Relaxed surfaces of Ti2GeC (P63/mmc)

Miller indices refer to the conventional cell with roughly a = 3.1 Å, c = 12.9 Å. A slab's termination, or an adsorbate's site, needn't be the most stable one. Unless it was free, the lattice is the bulk crystal's, which may come from another functional.

A (10-10) slab (8 C, 8 Ge and 16 Ti atoms), relaxed in r2SCAN:
32
Lattice="3.0842 0 0 0 12.9123 0 0 0 26.2742" pbc="T T F"
Ge 1.542 3.228 7.434
Ti 0 1.228 8.393
Ti 0 5.228 8.393
C 1.542 0.013 9.083
C 1.542 6.443 9.083
Ti 0 7.565 10.008
Ti 0 11.803 10.008
Ge 0 3.228 10.094
Ge 1.542 9.684 10.737
Ti 1.542 1.139 10.963
Ti 1.542 5.317 10.963
C 0 6.473 11.805
C 0 12.895 11.805
Ge 1.542 3.228 12.693
Ti 1.542 7.616 12.682
Ti 1.542 11.753 12.682
Ti 0 1.16 13.592
Ti 0 5.297 13.592
Ge 0 9.684 13.581
C 1.542 0.017 14.47
C 1.542 6.439 14.47
Ti 0 7.596 15.311
Ti 0 11.773 15.311
Ge 0 3.228 15.537
Ge 1.542 9.684 16.18
Ti 1.542 1.109 16.266
Ti 1.542 5.347 16.266
C 0 6.469 17.191
C 0 12.899 17.191
Ti 1.542 7.684 17.881
Ti 1.542 11.684 17.881
Ge 0 9.684 18.84

A (20-21) slab (16 C, 16 Ge and 32 Ti atoms), relaxed in r2SCAN with the first 28 atoms held:
64
Lattice="3.0842 0 0 1.5421 25.9623 0 0 0 27.1063" pbc="T T F"
Ti 1.542 17.661 11.335
Ge 1.542 2.57 11.565
C 3.084 12.294 11.675
Ge 1.542 22.019 11.786
Ti 1.542 6.927 12.015
Ti 3.084 0.414 12.237
C 3.084 18.716 12.339
Ti 1.542 11.056 12.442
Ti 3.084 4.542 12.664
Ge 1.542 15.414 12.893
C 3.084 25.138 13.004
Ge 3.084 8.9 13.114
Ti 1.542 19.771 13.344
Ti 3.084 13.258 13.565
C 1.542 5.598 13.668
Ti 1.542 23.9 13.771
Ti 3.084 17.386 13.992
Ge 3.084 2.295 14.221
C 1.542 12.019 14.332
Ge 3.084 21.744 14.443
Ti 3.084 6.653 14.672
Ti 1.542 0.139 14.893
C 1.542 18.441 14.996
Ti 3.084 10.781 15.099
Ti 1.542 4.268 15.32
Ge 3.084 15.139 15.55
C 1.542 24.863 15.66
Ge 1.542 8.625 15.771
Ti 3.084 5.043 7.56
Ge 1.542 15.968 7.66
C 1.542 6.13 8.296
Ti 3.084 13.859 8.399
Ge 3.084 2.744 8.666
Ti 3.084 17.885 8.807
C 1.542 12.583 8.968
Ti 3.084 7.152 9.365
C 1.542 19.028 9.627
Ti 1.542 0.705 9.692
Ti 3.084 11.378 9.781
Ti 1.542 4.776 10.042
Ge 1.542 9.19 10.287
Ge 3.084 15.688 10.265
C 1.542 25.402 10.278
Ti 3.084 20.017 10.69
C 3.084 5.863 11.013
Ti 1.542 13.527 10.952
Ti 3.084 24.205 11.119
Ti 3.084 19.494 15.955
Ti 1.542 12.958 16.212
C 3.084 5.323 16.357
Ti 3.084 23.64 16.387
Ti 1.542 17.141 16.641
Ge 1.542 2.057 16.867
C 3.084 11.77 17.052
Ge 1.542 21.475 17.056
Ti 1.542 6.414 17.208
Ti 1.542 25.799 17.523
Ti 1.542 10.488 17.623
C 3.084 18.141 17.692
Ge 3.084 8.355 18.342
C 3.084 24.609 18.365
Ti 1.542 19.285 18.504
Ti 1.542 23.327 18.925
Ge 3.084 21.209 19.649

A (10-11) slab (8 C, 8 Ge and 16 Ti atoms), relaxed in r2SCAN with the first 13 atoms held:
32
Lattice="3.0842 0 0 1.5421 13.1856 0 0 0 26.0499" pbc="T T F"
C 1.542 12.104 11.055
Ti 1.542 4.292 11.258
Ti 3.084 10.794 11.694
Ge 1.542 8.582 12.145
C 3.084 5.24 12.363
Ge 1.542 1.899 12.581
Ti 1.542 12.872 13.033
Ti 1.542 6.189 13.469
C 3.084 11.562 13.671
Ti 3.084 3.75 13.873
Ti 1.542 10.253 14.309
Ge 3.084 8.041 14.761
C 1.542 4.699 14.979
Ge 1.541 2.91 7.402
Ti 3.083 0.751 7.95
C 3.084 12.609 8.387
Ti 3.084 4.698 8.721
Ti 1.542 11.345 9.111
Ge 3.081 9.075 9.535
C 1.542 5.728 9.657
Ge 3.084 2.41 9.999
Ti 1.542 0.197 10.449
Ti 3.084 6.691 10.738
Ge 3.085 1.313 15.366
Ti 3.085 12.274 15.66
Ti 3.084 5.687 16.055
C 1.543 10.988 16.361
Ti 1.543 3.249 16.485
Ti 3.085 9.674 16.816
C 3.084 4.155 17.65
Ge 1.542 7.554 17.658
Ti 1.543 5.157 18.503

A (0001) slab (2 C, 2 Ge and 4 Ti atoms), relaxed in r2SCAN with the first 3 atoms held:
8
Lattice="3.0842 0 0 -1.5421 2.671 0 0 0 25.5371" pbc="T T F"
C 0 0 10.578
Ti 1.542 0.89 11.731
Ge 0 1.781 13.806
Ge 1.542 0.89 7.185
Ti 0 1.781 9.43
Ti 1.542 0.89 15.9
C 0 0 17.073
Ti 0 1.781 18.173

A (10-10) slab (6 C, 6 Ge and 12 Ti atoms), relaxed in r2SCAN:
24
Lattice="3.0842 0 0 0 12.9123 0 0 0 23.6033" pbc="T T F"
Ge 1.542 3.228 7.388
Ti 0 1.26 8.38
Ti 0 5.196 8.38
C 1.542 0.067 9.093
C 1.542 6.389 9.093
Ti 0 7.531 9.992
Ti 0 11.837 9.992
Ge 0 3.228 10.09
Ge 1.542 9.684 10.641
Ti 1.542 1.193 11.003
Ti 1.542 5.263 11.003
C 0 0 11.802
C 0 6.456 11.802
Ti 1.542 7.649 12.6
Ti 1.542 11.719 12.6
Ge 1.542 3.228 12.963
Ge 0 9.684 13.513
Ti 0 1.075 13.612
Ti 0 5.381 13.612
C 1.542 6.523 14.51
C 1.542 12.845 14.51
Ti 0 7.716 15.223
Ti 0 11.652 15.223
Ge 1.542 9.684 16.215

A (10-10) slab with H added as an adsorbate (12 C, 12 Ge, 1 H and 24 Ti atoms), relaxed in r2SCAN with the first 32 atoms held:
49
Lattice="6.1684 0 0 0 12.9123 0 0 0 23.6033" pbc="T T F"
Ge 1.542 3.228 6.138
Ge 4.626 3.228 6.138
Ti 0 1.26 7.13
Ti 3.084 1.26 7.13
Ti 0 5.196 7.13
Ti 3.084 5.196 7.13
C 1.542 0.067 7.843
C 4.626 0.067 7.843
C 1.542 6.389 7.843
C 4.626 6.389 7.843
Ti 0 7.531 8.742
Ti 3.084 7.531 8.742
Ti 0 11.837 8.742
Ti 3.084 11.837 8.742
Ge 0 3.228 8.84
Ge 3.084 3.228 8.84
Ge 1.542 9.684 9.391
Ge 4.626 9.684 9.391
Ti 1.542 1.193 9.753
Ti 4.626 1.193 9.753
Ti 1.542 5.263 9.753
Ti 4.626 5.263 9.753
C 0 0 10.552
C 3.084 0 10.552
C 0 6.456 10.552
C 3.084 6.456 10.552
Ti 1.542 7.649 11.35
Ti 4.626 7.649 11.35
Ti 1.542 11.719 11.35
Ti 4.626 11.719 11.35
Ge 1.542 3.228 11.713
Ge 4.626 3.228 11.713
Ge 0.003 9.68 12.251
Ge 3.081 9.68 12.251
Ti 3.11 1.088 12.353
Ti 6.142 1.088 12.353
Ti 0.002 5.382 12.361
Ti 3.083 5.382 12.361
C 4.626 12.834 13.248
C 1.542 6.523 13.261
C 4.626 6.522 13.26
C 1.542 12.906 13.287
Ti 3.086 7.716 13.973
Ti 6.166 7.716 13.973
Ti 3.118 11.617 13.968
Ti 6.134 11.617 13.968
H 1.542 12.878 14.441
Ge 1.542 9.676 14.946
Ge 4.626 9.67 14.978

A (10-10) slab with H added as an adsorbate (12 C, 12 Ge, 1 H and 24 Ti atoms), relaxed in r2SCAN with the first 32 atoms held:
49
Lattice="6.1684 0 0 0 12.9123 0 0 0 23.6033" pbc="T T F"
Ge 1.542 3.228 6.138
Ge 4.626 3.228 6.138
Ti 0 1.26 7.13
Ti 3.084 1.26 7.13
Ti 0 5.196 7.13
Ti 3.084 5.196 7.13
C 1.542 0.067 7.843
C 4.626 0.067 7.843
C 1.542 6.389 7.843
C 4.626 6.389 7.843
Ti 0 7.531 8.742
Ti 3.084 7.531 8.742
Ti 0 11.837 8.742
Ti 3.084 11.837 8.742
Ge 0 3.228 8.84
Ge 3.084 3.228 8.84
Ge 1.542 9.684 9.391
Ge 4.626 9.684 9.391
Ti 1.542 1.193 9.753
Ti 4.626 1.193 9.753
Ti 1.542 5.263 9.753
Ti 4.626 5.263 9.753
C 0 0 10.552
C 3.084 0 10.552
C 0 6.456 10.552
C 3.084 6.456 10.552
Ti 1.542 7.649 11.35
Ti 4.626 7.649 11.35
Ti 1.542 11.719 11.35
Ti 4.626 11.719 11.35
Ge 1.542 3.228 11.713
Ge 4.626 3.228 11.713
Ti 0.035 5.378 12.35
Ti 3.049 5.378 12.35
Ge 0.001 9.688 12.253
Ge 3.083 9.688 12.253
Ti 0 1.074 12.363
Ti 3.084 1.074 12.363
C 1.542 6.543 13.254
C 4.626 6.517 13.331
C 1.542 12.848 13.26
C 4.626 12.844 13.26
H 4.626 5.416 13.693
Ti 0.025 7.75 13.982
Ti 3.059 7.75 13.982
Ti 0.001 11.651 13.972
Ti 3.083 11.651 13.972
Ge 1.542 9.706 14.983
Ge 4.626 9.696 14.963

A (10-10) slab with H added as an adsorbate (12 C, 12 Ge, 1 H and 24 Ti atoms), relaxed in r2SCAN with the first 32 atoms held:
49
Lattice="6.1684 0 0 0 12.9123 0 0 0 23.6033" pbc="T T F"
Ge 1.542 3.228 6.138
Ge 4.626 3.228 6.138
Ti 0 1.26 7.13
Ti 3.084 1.26 7.13
Ti 0 5.196 7.13
Ti 3.084 5.196 7.13
C 1.542 0.067 7.843
C 4.626 0.067 7.843
C 1.542 6.389 7.843
C 4.626 6.389 7.843
Ti 0 7.531 8.742
Ti 3.084 7.531 8.742
Ti 0 11.837 8.742
Ti 3.084 11.837 8.742
Ge 0 3.228 8.84
Ge 3.084 3.228 8.84
Ge 1.542 9.684 9.391
Ge 4.626 9.684 9.391
Ti 1.542 1.193 9.753
Ti 4.626 1.193 9.753
Ti 1.542 5.263 9.753
Ti 4.626 5.263 9.753
C 0 0 10.552
C 3.084 0 10.552
C 0 6.456 10.552
C 3.084 6.456 10.552
Ti 1.542 7.649 11.35
Ti 4.626 7.649 11.35
Ti 1.542 11.719 11.35
Ti 4.626 11.719 11.35
Ge 1.542 3.228 11.713
Ge 4.626 3.228 11.713
Ti 3.096 1.086 12.342
Ti 6.155 1.084 12.345
Ti 0.002 5.361 12.347
Ti 3.082 5.359 12.344
Ge 0.01 9.707 12.315
Ge 3.077 9.706 12.334
C 1.54 12.893 13.158
C 1.541 6.489 13.257
C 4.628 6.483 13.253
C 4.627 12.862 13.273
Ti 3.098 7.652 13.967
Ti 6.155 7.673 13.96
Ti 0.088 11.752 14.095
Ti 2.994 11.768 14.101
Ge 1.563 9.609 14.813
Ge 4.6 9.708 14.922
H 1.534 12.116 15.327
